Relaxed crystal structures

YNiBN (P4/nmm), relaxed in r2SCAN+rVV10:
{"group": "P4/nmm", "origin": 2, "cell": {"a": 3.462, "c": 7.516}, "sites": [["Y", "2c", 0.25, 0.25, 0.3314], ["Ni", "2a", 0.75, 0.25, 0], ["B", "2c", 0.25, 0.25, 0.8394], ["N", "2c", 0.25, 0.25, 0.6446]]}

Y2Hf2N3 (R-3m), relaxed in r2SCAN+rVV10:
{"group": "R-3m", "cell": {"a": 3.318, "c": 32.638}, "sites": [["Y", "6c", 0, 0, 0.3765], ["Hf", "6c", 0, 0, 0.1262], ["N", "3a", 0, 0, 0], ["N", "6c", 0, 0, 0.2435]]}

YZr2N3 (I4/mmm), relaxed in r2SCAN+rVV10:
{"group": "I4/mmm", "cell": {"a": 3.306, "c": 13.966}, "sites": [["Y", "2a", 0, 0, 0], ["Zr", "4e", 0, 0, 0.3321], ["N", "2b", 0, 0, 0.5], ["N", "4e", 0, 0, 0.1711]]}

YZr2N3 (P-3m1), relaxed in r2SCAN+rVV10:
{"group": "P-3m1", "cell": {"a": 3.292, "c": 8.112}, "sites": [["Y", "1a", 0, 0, 0], ["Zr", "2d", "1/3", "2/3", 0.6606], ["N", "2d", "1/3", "2/3", 0.1813], ["N", "1b", 0, 0, 0.5]]}

Y4ThN5 (I4/m), relaxed in r2SCAN+rVV10:
{"group": "I4/m", "cell": {"a": 7.823, "c": 4.948}, "sites": [["Y", "8h", 0.1965, 0.4012, 0], ["Th", "2a", 0, 0, 0], ["N", "2b", 0, 0, 0.5], ["N", "8h", 0.0991, 0.6984, 0]]}

Y3ZrN4 (R-3m), relaxed in r2SCAN+rVV10:
{"group": "R-3m", "cell": {"a": 3.381, "c": 33.383}, "sites": [["Zr", "3a", 0, 0, 0], ["Y", "3b", 0, 0, 0.5], ["Y", "6c", 0, 0, 0.2511], ["N", "6c", 0, 0, 0.1237], ["N", "6c", 0, 0, 0.3708]]}
